Relaxed surfaces of InGa4Sb5 (R3m)

Miller indices refer to the conventional cell with roughly a = 4.5 Å, c = 54.5 Å. A slab's termination, or an adsorbate's site, needn't be the most stable one. Unless it was free, the lattice is the bulk crystal's, which may come from another functional.

A (11-20) slab (20 Ga, 5 In and 25 Sb atoms), relaxed in r2SCAN+rVV10:
50
Lattice="7.5738 0 0 2.5246 17.9073 0 0 0 23.0855" pbc="T T F"
Sb 5.179 16.828 6.606
Sb 7.627 2.91 6.942
Sb 5.097 6.367 6.983
Sb 2.589 9.879 6.981
Sb 7.639 13.361 6.961
In 0.305 0.152 7.466
Ga 5.314 14.409 7.635
Ga 5.298 3.855 7.723
Ga 2.79 7.376 7.746
Ga 7.846 10.866 7.739
In 6.142 17.749 9.13
Ga 1.111 3.566 9.306
Ga 6.176 7.071 9.329
Ga 3.679 10.626 9.309
Ga 8.722 14.101 9.293
Sb 8.742 16.75 9.262
Sb 3.63 2.674 9.366
Sb 1.13 6.223 9.406
Sb 6.189 9.728 9.41
Sb 3.689 13.288 9.376
Sb 7.47 2.728 11.543
Ga 4.926 3.537 11.543
Sb 4.941 6.21 11.543
Ga 2.434 7.13 11.543
Sb 2.456 9.794 11.543
Ga 7.497 10.642 11.543
Sb 7.503 13.301 11.543
Ga 4.972 14.161 11.543
Sb 4.995 16.806 11.543
In 9.962 17.808 11.543
Sb 3.63 2.674 13.719
Sb 1.13 6.223 13.679
Sb 6.189 9.728 13.676
Sb 3.689 13.288 13.709
Ga 1.111 3.566 13.78
Ga 6.176 7.071 13.756
Ga 3.679 10.626 13.777
Ga 8.722 14.101 13.793
Sb 8.742 16.75 13.824
In 6.142 17.749 13.955
Ga 2.79 7.376 15.34
Ga 7.846 10.866 15.347
Ga 5.298 3.855 15.362
Ga 5.314 14.409 15.45
In 0.305 0.152 15.619
Sb 7.627 2.91 16.144
Sb 5.097 6.367 16.102
Sb 2.589 9.879 16.104
Sb 7.639 13.361 16.125
Sb 5.179 16.828 16.479

A (0 1 -1 20) slab (20 Ga, 5 In and 25 Sb atoms), relaxed in r2SCAN+rVV10 with the first 10 atoms held:
50
Lattice="4.3728 0 0 0 30.9521 0 0 0 23.3666" pbc="T T F"
Sb 0 7.774 11.627
Ga 2.186 9.298 11.594
Sb 0 13.911 11.552
Sb 0 1.628 11.69
Ga 2.186 3.154 11.659
In 2.186 15.572 11.712
Ga 2.186 27.961 11.722
Sb 0 20.288 11.815
Ga 2.186 21.815 11.785
Sb 0 26.435 11.753
Sb 0 20.109 6.731
Sb 0 13.783 7.042
Sb 0 1.38 7.144
Sb 0 7.558 7.113
Sb 0 26.195 7.2
In 2.186 21.512 7.656
Ga 2.186 8.839 7.846
Ga 2.186 15.065 7.795
Ga 2.186 2.664 7.87
Ga 2.186 27.485 7.929
Ga 0 12.427 9.336
In 0 18.879 9.303
Ga 0 6.237 9.439
Sb 2.186 17.144 9.373
Ga 0 0.105 9.496
Sb 2.186 4.712 9.501
Sb 2.186 10.901 9.464
Ga 0 24.944 9.56
Sb 2.186 29.525 9.569
Sb 2.186 23.425 9.676
Sb 2.186 4.743 13.756
Sb 2.186 10.733 13.828
Sb 2.186 29.579 13.844
Ga 0 0.157 13.919
Ga 0 6.27 13.869
Sb 2.186 23.438 13.911
In 0 12.46 13.969
Sb 2.186 17.267 13.971
Ga 0 18.793 14.03
Ga 0 24.965 13.987
Ga 2.186 2.757 15.465
Ga 2.186 27.573 15.527
Ga 2.186 15.207 15.587
Ga 2.186 21.423 15.572
In 2.186 8.653 15.659
Sb 0 1.495 16.235
Sb 0 20.149 16.33
Sb 0 26.31 16.295
Sb 0 7.146 16.404
Sb 0 13.963 16.379

A (11-23) slab (20 Ga, 5 In and 25 Sb atoms), relaxed in r2SCAN+rVV10 with the first 18 atoms held:
50
Lattice="7.5738 0 0 -1.2623 18.0402 0 0 0 24.8706" pbc="T T F"
Sb 0 1.732 10.661
Ga 5.049 2.584 10.765
Sb 5.049 5.212 11.086
Ga 2.525 6.063 11.19
Sb 2.525 8.69 11.511
Ga 0 9.541 11.615
Sb 0 12.168 11.935
Ga 5.049 13.016 12.039
Sb 5.049 15.632 12.358
In 2.525 16.715 12.49
Sb 3.787 1.467 12.831
Ga 1.262 2.319 12.935
Sb 1.262 4.947 13.256
Ga 6.312 5.798 13.36
Sb 6.312 8.425 13.681
Ga 3.787 9.276 13.785
Sb 3.787 11.903 14.106
Ga 1.262 12.751 14.209
Sb 2.376 8.616 7.32
Sb 0.186 12.769 7.401
Sb 5.318 16.264 7.513
Ga 0.401 10.197 7.906
Ga 5.423 13.719 8.208
Sb 4.067 2.169 8.298
In 2.955 17.391 8.487
Sb 1.502 5.749 8.708
Ga 1.737 3.052 9.133
Sb 6.183 8.982 9.378
Ga 3.617 9.75 9.361
Ga 6.688 6.428 9.479
Sb 3.747 12.397 9.763
Ga 1.224 13.273 9.82
Sb 1.262 15.915 10.113
In 6.239 16.945 10.135
Sb 1.281 15.378 14.604
In 6.247 16.346 14.836
Sb -0.008 1.164 14.979
Ga 5.032 2.109 15.091
Sb 4.941 4.761 15.366
Ga 0.429 9.38 15.454
Ga 2.383 5.667 15.565
Ga 5.434 12.849 15.931
Sb 2.72 8.268 16.029
Sb 0.195 11.776 16.469
In 2.983 16.446 16.532
Ga 1.737 2.12 16.74
Sb 5.319 15.118 17.245
Sb 4.068 1.097 17.374
Ga 6.339 4.11 17.58
Sb 1.453 4.478 17.793

A (11-23) slab (20 Ga, 5 In and 25 Sb atoms), relaxed in r2SCAN+rVV10 with the first 18 atoms held:
50
Lattice="7.5738 0 0 -1.2623 18.0402 0 0 0 24.8706" pbc="T T F"
Sb 0 1.732 10.661
Ga 5.049 2.584 10.765
Sb 5.049 5.212 11.086
Ga 2.525 6.063 11.19
Sb 2.525 8.69 11.511
Ga 0 9.541 11.615
Sb 0 12.168 11.935
Ga 5.049 13.016 12.039
Sb 5.049 15.632 12.358
In 2.525 16.715 12.49
Sb 3.787 1.467 12.831
Ga 1.262 2.319 12.935
Sb 1.262 4.947 13.256
Ga 6.312 5.798 13.36
Sb 6.312 8.425 13.681
Ga 3.787 9.276 13.785
Sb 3.787 11.903 14.106
Ga 1.262 12.751 14.209
Sb 2.378 8.639 7.313
Sb 0.184 12.777 7.404
Sb 5.314 16.27 7.515
Ga 0.399 10.206 7.907
Ga 5.421 13.725 8.21
Sb 4.067 2.169 8.301
In 2.951 17.393 8.491
Sb 1.512 5.743 8.703
Ga 1.738 3.054 9.142
Sb 6.182 8.983 9.379
Ga 3.615 9.754 9.361
Ga 6.702 6.432 9.488
Sb 3.748 12.4 9.765
Ga 1.223 13.274 9.821
Sb 1.259 15.915 10.116
In 6.236 16.947 10.136
Sb 1.279 15.379 14.604
In 6.245 16.35 14.837
Sb -0.003 1.167 14.988
Ga 5.033 2.106 15.085
Sb 4.941 4.756 15.364
Ga 0.43 9.378 15.454
Ga 2.384 5.677 15.559
Ga 5.435 12.847 15.931
Sb 2.724 8.273 16.033
Sb 0.197 11.775 16.468
In 2.983 16.44 16.534
Ga 1.751 2.12 16.744
Sb 5.322 15.117 17.245
Sb 4.085 1.099 17.372
Ga 6.371 4.025 17.526
Sb 1.45 4.485 17.785

A (10-14) slab (24 Ga, 6 In and 30 Sb atoms), relaxed in r2SCAN+rVV10 with the first 20 atoms held:
60
Lattice="8.7455 0 0 0 18.6055 0 0 0 24.5873" pbc="T T F"
Ga 2.186 3.191 10.815
Ga 6.559 3.191 10.815
Sb 0 16.87 10.892
Sb 4.373 16.87 10.892
Sb 2.186 9.796 11.576
Sb 6.559 9.796 11.576
Ga 0 14.334 11.607
Ga 4.373 14.334 11.607
Sb 0 2.707 12.263
Sb 4.373 2.707 12.263
Ga 2.186 7.249 12.294
Ga 6.559 7.249 12.294
In 0 0 13.026
In 4.373 0 13.026
Sb 2.186 13.854 13.054
Sb 6.559 13.854 13.054
Sb 0 6.766 13.741
Sb 4.373 6.766 13.741
Ga 2.186 11.307 13.773
Ga 6.559 11.307 13.773
Sb 2.915 15.917 6.934
Sb 5.82 15.918 6.924
Sb 5.078 8.54 7.794
Sb 8.028 8.569 7.791
Ga 4.397 3.482 8.121
Ga 8.721 3.51 8.123
Ga 2.314 13.864 8.436
Ga 6.425 13.869 8.425
Sb 2.182 1.897 8.469
Sb 6.564 1.859 8.484
Ga 4.455 6.056 8.705
Ga 8.663 6.093 8.722
In 6.529 17.54 9.213
In 2.22 17.561 9.212
Sb 8.738 12.836 9.333
Sb 4.375 12.613 9.501
Ga 4.413 9.928 10.045
Ga 8.695 10.06 10
Sb 2.188 5.79 10.11
Sb 6.556 5.683 10.247
Ga 4.393 4.232 14.439
Ga 0.012 4.255 14.429
Sb 2.188 18.161 14.77
Sb 6.562 18.224 14.772
Sb 0.003 10.394 15.198
Sb 4.366 10.396 15.207
Ga 2.136 15.515 15.188
Ga 6.541 15.569 15.154
Sb 6.576 4.032 15.978
Sb 2.203 4.059 15.998
Ga 4.357 7.602 16.213
Ga 8.734 7.623 16.205
Ga 4.359 12.732 16.263
Ga 8.729 12.717 16.283
In 0.692 1.453 16.635
Sb 4.352 15.188 16.762
Sb 8.699 15.166 16.795
Sb 2.164 6.633 17.438
Sb 6.555 6.611 17.423
In 6.464 1.233 17.52
